Relaxed point defects in AgCa2TaO6 (P21/m)

Each is one defect in a periodic cell, named by the atoms that it adds and removes. Nearby atoms may have rearranged, and its site needn't be the most stable one. Unless it was free, the lattice is the bulk crystal's, which may come from another functional.

Zn in place of one Ag atom (Ag7Ca16O48Ta8Zn, charge +3, atomic moments summing to 1.7 μB), loosely relaxed in HSE06:
80
Lattice="-4.6535 7.5187 -5.758 -4.6535 -7.5187 -5.758 -11.775 0 0.1625" pbc="T T T"
Ag -15.179 0.007 -11.415
O -13.453 -0.365 -10.475
O -19.649 -0.734 -10.133
O -11.044 0.445 -9.49
O -17.072 0.331 -9.276
Ca -9.809 -1.785 -8.981
O -7.512 1.846 -9.015
Ca -16.029 -1.883 -8.842
O -13.365 1.86 -8.798
Ta -7.008 -0.048 -8.669
Ta -12.932 -0.042 -8.588
Ta -6.992 -3.842 -8.51
Ta -18.728 3.708 -8.479
Ta -12.892 3.773 -8.489
O -12.145 -1.835 -8.431
Ca -15.653 1.888 -8.321
Ca -9.734 1.933 -8.281
O -18.257 -1.942 -8.174
O -14.448 -3.275 -7.914
O -8.704 4.08 -7.896
O -14.571 -0.433 -7.827
O -8.696 -3.398 -7.706
O -8.695 -0.276 -7.672
O -14.615 4.088 -7.68
O -12.07 -4.053 -6.821
O -6.212 -4.237 -6.744
O -6.382 0.234 -6.699
O -12.201 0.321 -6.747
O -6.472 3.251 -6.723
O -12.302 3.439 -6.586
Ca -7.892 5.501 -6.198
O -15.47 -5.451 -6.1
Ca -13.447 -1.919 -6.09
O -15.679 1.706 -6.098
Ca -7.692 -1.802 -6.046
O -9.932 1.868 -5.977
O -9.841 -5.624 -5.943
Ca -13.586 5.409 -5.864
O -5.839 7.069 -5.806
Ag -10.482 -3.706 -5.686
Ag -16.435 -0.108 -5.68
Ag -10.58 -0.01 -5.654
Ag -10.579 3.743 -5.665
Ag -16.309 -3.735 -5.612
Ag -4.904 3.285 -5.504
O -5.368 -1.933 -5.404
Ca -7.681 1.719 -5.357
O -11.22 5.641 -5.368
Ca -13.239 -5.436 -5.303
O -11.235 -1.871 -5.312
Ca -13.443 1.887 -5.275
Ca -7.588 -5.446 -5.247
O -8.83 4.013 -4.76
O -14.69 -0.414 -4.712
O -14.629 -3.36 -4.622
O -8.839 -3.397 -4.629
O -8.966 -0.33 -4.517
O -14.985 3.843 -4.46
O -6.304 3.572 -3.879
O -12.464 3.445 -3.611
O -12.347 -4.097 -3.526
O -6.513 -4.097 -3.524
O -6.518 0.344 -3.504
O -12.393 0.366 -3.369
Ca -5.482 -1.926 -3.124
Ca -11.259 -1.868 -3.008
O -2.885 1.765 -2.983
O -8.647 1.923 -3.001
Ta -14.185 -0.131 -2.918
Ta -8.126 3.828 -2.91
Ta -8.195 0.012 -2.685
Ca -10.969 2.03 -2.605
O -7.727 -1.87 -2.46
Ca -5.173 1.909 -2.467
O -13.525 -1.907 -2.333
O -4.029 -0.471 -2.074
O -9.984 -0.343 -1.737
O -1.898 0.329 -0.823
O -7.579 0.382 -0.823
Zn -10.967 0.198 -0.134

Zn in place of one Ag atom (Ag7Ca16O48Ta8Zn, charge +2, atomic moments summing to 0.9 μB), loosely relaxed in HSE06:
80
Lattice="-4.6535 7.5187 -5.758 -4.6535 -7.5187 -5.758 -11.775 0 0.1625" pbc="T T T"
Ag -15.147 -0.007 -11.415
O -13.413 -0.309 -10.506
O -19.272 -0.409 -10.357
O -11.14 0.361 -9.399
O -17.006 0.407 -9.181
Ca -10.042 -1.825 -9.021
O -7.567 1.885 -8.997
Ca -15.959 -1.872 -8.803
O -13.397 1.866 -8.797
Ta -18.782 -0.022 -8.552
Ta -12.85 -0.018 -8.567
Ta -12.888 3.752 -8.555
O -12.292 -1.907 -8.34
Ca -9.806 1.85 -8.293
O -18.216 -1.89 -8.223
Ca -15.651 1.908 -8.243
O -8.763 -3.394 -7.898
O -14.611 -3.424 -7.771
O -14.565 -0.407 -7.792
O -8.717 -0.353 -7.839
O -8.729 4.133 -7.839
O -14.604 4.079 -7.733
O -6.431 3.378 -6.791
O -12.249 -4.108 -6.654
O -6.424 -4.031 -6.738
O -12.248 0.329 -6.667
O -6.484 0.326 -6.692
O -12.226 3.429 -6.656
O -5.139 -6.357 -6.064
Ca -13.54 -1.953 -6.11
Ca -7.767 -1.84 -6.14
Ca -7.704 5.503 -6.121
O -9.859 -5.628 -5.971
O -15.801 1.849 -5.97
O -9.874 1.838 -5.977
Zn -15.906 6.869 -5.995
O -15.937 -5.476 -5.85
Ca -13.349 5.507 -5.941
Ag -4.767 0.022 -5.837
Ag -4.74 3.702 -5.812
Ag -10.558 -3.753 -5.672
Ag -4.773 -3.556 -5.74
Ag -10.581 -0.02 -5.659
Ag -10.519 3.719 -5.667
O -5.388 5.568 -5.574
O -11.277 -1.884 -5.36
Ca -13.469 1.972 -5.353
Ca -7.577 -5.56 -5.254
O -5.498 -1.772 -5.344
Ca -7.587 1.857 -5.305
O -11.119 5.62 -5.332
Ca -13.277 -5.695 -5.201
O -14.771 -0.369 -4.782
O -8.863 -3.424 -4.683
O -8.828 4.01 -4.695
O -14.813 -3.314 -4.621
O -8.959 -0.388 -4.55
O -14.808 4.057 -4.634
O -12.416 -4.115 -3.564
O -6.502 -4.105 -3.599
O -6.522 3.302 -3.625
O -12.434 3.415 -3.603
O -6.537 0.335 -3.445
O -12.401 0.377 -3.353
Ca -11.284 -1.932 -3.085
O -2.85 1.834 -3.101
Ca -5.474 -1.872 -3.034
Ta -14.209 -0.097 -3.033
O -8.802 1.846 -2.97
Ta -2.374 -3.771 -2.923
Ta -2.386 3.778 -2.915
Ta -8.192 3.737 -2.793
Ta -8.245 -0.013 -2.716
Ca -11.031 1.993 -2.589
O -13.55 -1.86 -2.478
O -7.722 -1.894 -2.479
Ca -5.125 1.908 -2.499
O -3.885 -0.347 -1.975
O -10.043 -0.402 -1.771
O -7.595 0.278 -0.824

Zn in place of one Ag atom (Ag7Ca16O48Ta8Zn, charge +1), loosely relaxed in HSE06:
80
Lattice="-4.6535 7.5187 -5.758 -4.6535 -7.5187 -5.758 -11.775 0 0.1625" pbc="T T T"
Ag -15.156 -0.007 -11.417
O -13.422 -0.333 -10.503
O -19.284 -0.385 -10.344
O -11.139 0.355 -9.374
O -16.996 0.403 -9.191
Ca -10.049 -1.829 -9.009
O -7.527 1.891 -8.942
Ca -15.957 -1.877 -8.811
O -13.391 1.86 -8.814
Ta -12.856 -0.027 -8.575
Ta -18.766 -0.022 -8.549
O -12.305 -1.919 -8.347
Ca -9.774 1.85 -8.33
O -18.208 -1.889 -8.234
Ca -15.647 1.899 -8.237
O -8.764 -3.397 -7.907
O -8.714 4.155 -7.851
O -14.602 -3.383 -7.763
O -14.573 -0.4 -7.788
O -8.704 -0.362 -7.84
O -14.6 4.069 -7.742
O -6.42 3.387 -6.774
O -12.251 -4.12 -6.655
O -6.447 -3.978 -6.722
O -12.264 0.31 -6.665
O -6.48 0.325 -6.683
O -12.238 3.432 -6.661
O -5.21 -6.353 -6.392
Ca -13.533 -1.945 -6.107
Ca -7.744 -1.84 -6.125
Ca -7.69 5.495 -6.116
O -9.829 -5.638 -5.97
O -15.783 1.842 -5.961
O -9.875 1.842 -6.019
Ca -13.412 5.526 -5.964
Zn -16.004 7.01 -5.934
O -15.934 -5.456 -5.806
Ag -4.766 0.015 -5.825
Ag -4.722 3.702 -5.798
Ag -10.55 -3.768 -5.676
Ag -4.763 -3.581 -5.734
Ag -10.581 -0.016 -5.665
Ag -10.532 3.717 -5.672
O -5.376 5.558 -5.554
O -11.267 -1.895 -5.362
Ca -7.458 -5.621 -5.295
O -5.485 -1.774 -5.332
Ca -7.594 1.862 -5.308
Ca -13.432 1.972 -5.331
O -11.155 5.619 -5.342
Ca -13.372 -5.677 -5.218
O -14.786 -0.394 -4.75
O -8.86 -3.418 -4.687
O -8.834 4 -4.7
O -14.777 -3.352 -4.618
O -8.945 -0.368 -4.561
O -14.781 4.049 -4.629
O -12.395 -4.11 -3.552
O -6.496 -4.116 -3.596
O -6.542 3.291 -3.621
O -12.42 3.401 -3.562
O -12.398 0.366 -3.483
O -6.547 0.354 -3.434
Ca -11.267 -1.926 -3.081
O -2.838 1.83 -3.099
Ca -5.478 -1.855 -3.035
Ta -14.181 -0.089 -3.023
O -8.859 1.844 -2.945
Ta -2.369 3.773 -2.898
Ta -14.124 -3.76 -2.757
Ta -8.233 -3.773 -2.815
Ta -8.221 3.72 -2.789
Ta -8.266 -0.003 -2.71
O -7.732 -1.89 -2.501
O -13.521 -1.847 -2.456
Ca -5.123 1.914 -2.498
Ca -11.125 1.938 -2.407
O -3.873 -0.35 -1.972
O -10.028 -0.427 -1.758
O -7.608 0.294 -0.819

Zn in place of one Ag atom (Ag7Ca16O48Ta8Zn, atomic moments summing to 1 μB), loosely relaxed in HSE06:
80
Lattice="-4.6535 7.5187 -5.758 -4.6535 -7.5187 -5.758 -11.775 0 0.1625" pbc="T T T"
O -13.381 -0.362 -10.504
O -19.279 -0.391 -10.36
O -11.114 0.345 -9.352
O -16.998 0.407 -9.179
Ca -10.069 -1.835 -8.994
O -7.523 1.891 -8.95
Ca -15.966 -1.867 -8.824
O -13.374 1.86 -8.84
Ta -18.773 -0.023 -8.558
Ta -12.847 -0.024 -8.576
O -12.31 -1.916 -8.328
Ca -9.762 1.846 -8.315
Ca -15.618 1.904 -8.258
O -18.213 -1.889 -8.238
O -8.779 -3.393 -7.9
O -8.689 4.167 -7.859
O -14.647 -3.368 -7.798
O -14.577 -0.391 -7.807
O -8.702 -0.369 -7.849
O -14.582 4.062 -7.741
O -6.415 3.393 -6.78
O -12.327 -4.143 -6.69
O -6.451 -3.979 -6.717
O -12.287 0.349 -6.667
O -6.49 0.328 -6.683
O -12.237 3.423 -6.645
O -5.212 -6.354 -6.379
Ca -13.523 -1.937 -6.117
Ca -7.765 -1.831 -6.117
Ca -7.684 5.475 -6.109
O -9.793 -5.724 -5.963
O -15.786 1.848 -5.981
O -9.853 1.865 -6.03
Ca -13.401 5.504 -5.983
Zn -15.995 7.004 -5.954
O -15.933 -5.457 -5.806
Ag -4.776 0.027 -5.824
Ag -4.722 3.704 -5.799
Ag -10.545 -3.76 -5.682
Ag -4.763 -3.579 -5.731
Ag -10.531 3.716 -5.672
Ag -10.465 7.476 -5.671
Ag -10.614 0.027 -5.646
O -5.372 5.566 -5.542
O -11.306 -1.798 -5.356
Ca -7.47 -5.619 -5.277
O -5.488 -1.77 -5.334
Ca -7.606 1.875 -5.294
Ca -13.44 1.979 -5.332
O -11.169 5.592 -5.33
Ca -13.323 -5.677 -5.222
O -14.791 -0.391 -4.765
O -8.777 -3.39 -4.654
O -8.837 4.012 -4.709
O -14.773 -3.347 -4.625
O -14.787 4.048 -4.625
O -8.969 -0.384 -4.546
O -12.382 -4.116 -3.556
O -6.442 -4.123 -3.552
O -6.556 3.289 -3.62
O -12.41 0.4 -3.455
O -12.445 3.381 -3.547
O -6.548 0.353 -3.448
Ca -11.238 -1.934 -3.11
O -2.873 1.827 -3.081
Ca -5.469 -1.86 -3.034
Ta -14.188 -0.089 -3.038
O -8.879 1.834 -2.972
Ta -2.383 3.769 -2.889
Ta -14.114 -3.757 -2.771
Ta -8.209 -3.765 -2.841
Ta -8.239 3.714 -2.767
Ta -8.262 -0.006 -2.71
O -7.707 -1.887 -2.472
O -13.497 -1.846 -2.476
Ca -5.153 1.916 -2.47
Ca -11.123 1.949 -2.398
O -3.861 -0.383 -1.976
O -10.036 -0.435 -1.762
O -7.584 0.305 -0.836

Zn in place of one Ag atom (Ag7Ca16O48Ta8Zn, charge -1), loosely relaxed in HSE06:
80
Lattice="-4.6535 7.5187 -5.758 -4.6535 -7.5187 -5.758 -11.775 0 0.1625" pbc="T T T"
Zn -9.309 0.001 -11.514
O -13.459 -0.33 -10.5
O -19.429 -0.351 -10.303
O -11.094 0.371 -9.46
O -17.016 0.379 -9.244
Ca -9.991 -1.883 -8.97
O -7.527 1.882 -8.878
Ca -15.956 -1.866 -8.817
O -13.385 1.873 -8.816
Ta -12.826 -0.01 -8.603
Ta -18.766 -0.014 -8.518
O -12.255 -1.883 -8.367
Ca -9.774 1.877 -8.314
O -18.193 -1.885 -8.224
Ca -15.653 1.874 -8.224
O -8.71 4.133 -7.853
O -8.699 -3.39 -7.826
O -14.571 -3.33 -7.758
O -14.537 -0.385 -7.817
O -8.7 -0.374 -7.8
O -14.593 4.119 -7.764
O -6.327 -4.096 -6.758
O -12.244 -4.076 -6.656
O -12.205 0.337 -6.715
O -6.379 0.316 -6.708
O -12.253 3.423 -6.654
O -6.388 3.411 -6.74
Ca -7.641 -1.842 -6.119
Ca -7.609 5.615 -6.115
O -9.842 -5.637 -6.004
Ca -13.544 -1.854 -6.029
O -9.843 1.879 -6.016
Ca -13.596 5.638 -5.99
O -15.749 -5.581 -5.861
O -15.729 1.862 -5.947
Ag -4.682 3.733 -5.759
Ag -10.534 -3.752 -5.679
Ag -10.538 0.001 -5.679
Ag -10.544 3.754 -5.677
Ag -16.395 -3.73 -5.599
Ag -16.426 0.001 -5.598
O -5.331 5.583 -5.494
Ca -7.484 -5.633 -5.368
O -5.349 -1.859 -5.411
O -11.238 5.639 -5.353
O -11.235 -1.876 -5.341
Ca -7.534 1.855 -5.329
Ca -13.47 -5.613 -5.244
Ca -13.436 1.843 -5.239
O -8.824 -3.422 -4.703
O -14.698 -0.313 -4.65
O -8.834 4.079 -4.701
O -14.69 -3.41 -4.617
O -8.871 -0.335 -4.644
O -14.751 4.099 -4.6
O -6.486 -4.117 -3.595
O -12.379 0.376 -3.556
O -6.507 3.331 -3.599
O -12.37 -4.132 -3.503
O -6.54 0.387 -3.541
O -12.379 3.391 -3.53
Ca -5.424 -1.871 -3.134
O -2.884 1.887 -3.135
Ca -11.304 -1.874 -3.044
O -8.821 1.884 -2.991
Ta -8.213 -3.758 -2.799
Ta -8.252 0.012 -2.755
Ta -2.314 0.014 -2.839
Ta -8.213 3.76 -2.8
Ta -14.1 -3.758 -2.717
Ta -14.1 3.761 -2.718
O -13.551 -1.88 -2.478
O -7.692 -1.871 -2.541
Ca -5.122 1.868 -2.539
Ca -11.085 1.884 -2.385
O -4.064 -0.376 -2.114
O -9.983 -0.37 -1.9
O -1.651 0.355 -1.054
O -7.62 0.331 -0.857
Ag -5.886 0.001 0.079
